Relaxed crystal structures

Tl2NiMnO6 (P21/c), relaxed in HSE06:
{"group": "P2_1/n", "cell": {"a": 5.267, "b": 5.383, "c": 7.658, "beta": 89.89}, "sites": [["Tl", "4e", 0.9841, 0.0493, 0.2521], ["Ni", "2b", 0.5, 0, 0], ["Mn", "2c", 0, 0.5, 0], ["O", "4e", 0.1094, 0.4474, 0.237], ["O", "4e", 0.709, 0.3089, 0.0545], ["O", "4e", 0.6853, 0.2892, 0.4357]]}

Tl2NiMnO6 (P21/m), relaxed in r2SCAN+U:
{"group": "P2_1/m", "cell": {"a": 5.448, "b": 7.567, "c": 5.345, "beta": 88.62}, "sites": [["Tl", "2e", 0.0433, 0.25, 0.9907], ["Tl", "2e", 0.5582, 0.25, 0.517], ["Ni", "2c", 0, 0, 0.5], ["Mn", "2b", 0.5, 0, 0], ["O", "2e", 0.4561, 0.25, 0.1078], ["O", "2e", 0.9465, 0.25, 0.3937], ["O", "4f", 0.3122, 0.0578, 0.712], ["O", "4f", 0.7927, 0.0531, 0.8169]]}
